Relaxed structures from a DFT study of these cases:
- MoCl5 adsorbed on a full inhibitor layer of bis(dimethylamino)dimethylsilane (bound by SiMe2(NMe2)2 + H* → SiC4H12N* + C2H7N; 2.0 per nm²) on amorphous TiO2 with 4.1 OH per nm²
- the reaction MoCl5 → MoCl4* + Cl* at a full inhibitor layer of bis(dimethylamino)dimethylsilane (bound by SiMe2(NMe2)2 + H* → SiC4H12N* + C2H7N; 2.0 per nm²) on amorphous TiO2 with 4.1 OH per nm²
- the reaction O-H* + MoCl5 → O-MoCl4* + HCl at a full inhibitor layer of bis(dimethylamino)dimethylsilane (bound by SiMe2(NMe2)2 + H* → SiC4H12N* + C2H7N; 2.0 per nm²) on amorphous TiO2 with 4.1 OH per nm²
- the reaction O-[C4H12NSi]* + MoCl5 → O-MoCl4* + [C4H12NSi]Cl* at a full inhibitor layer of bis(dimethylamino)dimethylsilane (bound by SiMe2(NMe2)2 + H* → SiC4H12N* + C2H7N; 2.0 per nm²) on amorphous TiO2 with 4.1 OH per nm²
- MoCl5 adsorbed on a full inhibitor layer of bis(dimethylamino)dimethylsilane (bound by SiMe2(NMe2)2 + H* → SiC4H12N* + C2H7N; 2.0 per nm²), less one molecule per cell, on amorphous TiO2 with 4.1 OH per nm²
- the reaction MoCl5 → MoCl4* + Cl* at a full inhibitor layer of bis(dimethylamino)dimethylsilane (bound by SiMe2(NMe2)2 + H* → SiC4H12N* + C2H7N; 2.0 per nm²), less one molecule per cell, on amorphous TiO2 with 4.1 OH per nm²
- the reaction O-H* + MoCl5 → O-MoCl4* + HCl at a full inhibitor layer of bis(dimethylamino)dimethylsilane (bound by SiMe2(NMe2)2 + H* → SiC4H12N* + C2H7N; 2.0 per nm²), less one molecule per cell, on amorphous TiO2 with 4.1 OH per nm²
- the reaction O-[C4H12NSi]* + MoCl5 → O-MoCl4* + [C4H12NSi]Cl* at a full inhibitor layer of bis(dimethylamino)dimethylsilane (bound by SiMe2(NMe2)2 + H* → SiC4H12N* + C2H7N; 2.0 per nm²), less one molecule per cell, on amorphous TiO2 with 4.1 OH per nm²

They can include metastable forms and reference structures, such as a clean host or a free molecule. Learned potentials proposed many of the starting structures, and made any amorphous part.

A slab (C8Cl5H28MoN2O75Si2Ti36, net moment 1 μB), relaxed in r2SCAN+rVV10 with the first 47 atoms held:
157
Lattice="13 0 0 -6.5 11.2583 0 0 0 30" pbc="T T F"
O 7.145 3.862 6
O -3.152 5.491 6.403
O 4.19 3.112 6.476
O 3.922 0.177 6.751
Ti 8.773 4.061 6.781
O -2.293 8.465 6.923
O 9.6 2.466 7.042
Ti 5.65 3.967 7.07
Ti -2.344 6.75 7.475
Ti 3.905 1.723 7.724
O 5.365 5.664 7.66
Ti -2.189 10.043 7.885
O -0.652 6.258 7.987
Ti 9.406 1.253 8.396
O 8.118 4.448 8.43
O 4.618 8.38 8.356
O 4.009 11.092 8.418
O 5.609 2.754 8.466
O 7.615 0.843 8.588
O 2.293 1.978 8.579
O -0.467 9.516 8.633
O -3.709 9.711 8.83
Ti 5.281 6.845 9.042
O 4.681 0.531 9.054
O -3.212 6.684 9.059
O 7.301 7.459 9.077
O 1.489 4.777 9.332
O 6.505 10.214 9.357
Ti 4.756 9.804 9.48
Ti 6.247 1.338 9.596
Ti 8.244 5.801 9.605
Ti 0.101 5.889 9.558
Ti -5.105 9.102 9.731
O 9.809 2.031 9.945
O 3.756 6.204 9.909
Ti 1.299 1.832 10.098
Ti 0.307 9.35 10.187
O 2.165 9.78 10.227
O -0.526 1.768 10.281
O 6.402 5.481 10.282
O 0.693 7.411 10.531
Ti 2.87 4.807 10.566
O -1.097 5.112 10.661
O 4.293 3.589 10.766
O 5.373 8.192 10.752
O -0.17 11.157 10.923
O 1.778 0.325 10.963
O 6.793 2.582 11.062
Ti 10.987 1.416 11.2
O 8.891 5.043 11.156
O 1.819 3.081 11.333
O 4.393 10.715 11.275
Ti 5.807 4.261 11.444
O -4.442 8.73 11.42
O -1.331 8.971 11.352
Ti -2.452 4.941 11.819
Ti 2.674 10.129 11.967
O 10.678 3.059 12.137
O 1.946 5.523 12.105
O 8.786 0.708 12.167
Ti 1.509 7.306 12.298
Ti -2.882 8.562 12.262
O 4.667 5.58 12.364
Ti 5.074 7.492 12.358
O 3.124 8.118 12.354
O 0.953 9.346 12.448
O -2.444 6.774 12.47
Ti 2.182 0.061 12.719
Ti 7.46 1.842 12.658
Ti -0.718 10.388 12.703
O -2.68 10.509 12.786
O 6.814 6.964 12.933
O 11.892 1.183 13.089
Ti 1.918 3.37 13.202
O 6.318 3.898 13.316
O 6.229 0.788 13.433
O 5.467 8.939 13.486
O -5.595 10.328 13.514
O 2.236 1.625 13.571
Ti -1.423 2.997 13.838
O -2.088 4.811 13.751
O 0.312 3.597 13.93
H 0.08 6.064 13.902
O 0.462 6.957 13.887
Ti 7.328 8.348 13.941
Ti 5.407 10.79 13.947
O -3.745 8.203 13.989
O 8.411 2.657 14.064
O 3.528 10.478 14.079
Ti 4.774 4.959 14.196
O 3.239 4.045 14.263
O -0.917 9.345 14.265
Ti -2.925 6.456 14.364
O 4.381 6.697 14.659
O 8.558 5.61 14.949
H 7.088 0.374 15.045
Ti 7.493 4.173 15.019
O 10.812 2.564 15.365
H 2.573 0.217 15.508
O 7.944 0.372 15.502
O -1.725 6.986 15.526
Ti -0.249 8.2 15.468
O 1.483 8.821 15.485
H 1.045 5.22 15.586
O 6.836 7.994 15.627
O 5.951 11.11 15.618
Ti 9.09 1.916 15.724
O 5.891 4.695 15.674
Ti 2.748 10.057 15.781
H -4.056 9.751 15.915
Ti 5.109 7.569 16.11
H -0.605 4.922 16.175
C -4.217 10.763 16.283
O 4.108 9.02 16.414
H 11.002 0.489 16.487
H 0.853 2.289 16.504
O 8.177 3.223 16.491
C 0.415 5.166 16.472
H 2.463 6.68 16.598
O 10.043 0.498 16.659
Si -5.917 11.164 16.892
H 0.812 4.362 17.097
H -3.536 10.92 17.12
N 0.468 6.47 17.175
O -0.711 9.169 17.167
C 0.504 1.703 17.359
H 5.389 5.642 17.475
C 1.891 6.691 17.526
Cl 5.562 0.982 17.614
H -0.505 2.046 17.598
O 5.02 6.532 17.586
H -2.738 5.577 17.661
H -2.704 7.336 17.865
H -4.923 8.673 17.898
H 2.033 7.651 18.012
H 1.157 1.911 18.21
H 2.282 5.893 18.167
Cl 1.831 10.2 18.232
N 6.619 10.163 18.187
C -2.398 6.39 18.307
Si -0.581 6.301 18.604
H 6.558 8.091 18.595
C 7.268 8.925 18.58
Mo -0.588 10.22 18.583
H 11.533 0.17 18.777
H 4.742 9.714 19.043
H -0.486 3.893 19.118
C 5.512 10.493 19.068
H -2.893 6.282 19.276
Cl -2.738 10.06 19.385
C -0.13 4.804 19.602
H 7.685 9.016 19.59
H 0.944 4.708 19.764
Cl -0.083 7.895 19.89
H 5.86 10.596 20.104
H -0.612 4.871 20.579
Cl 0.093 10.975 20.678
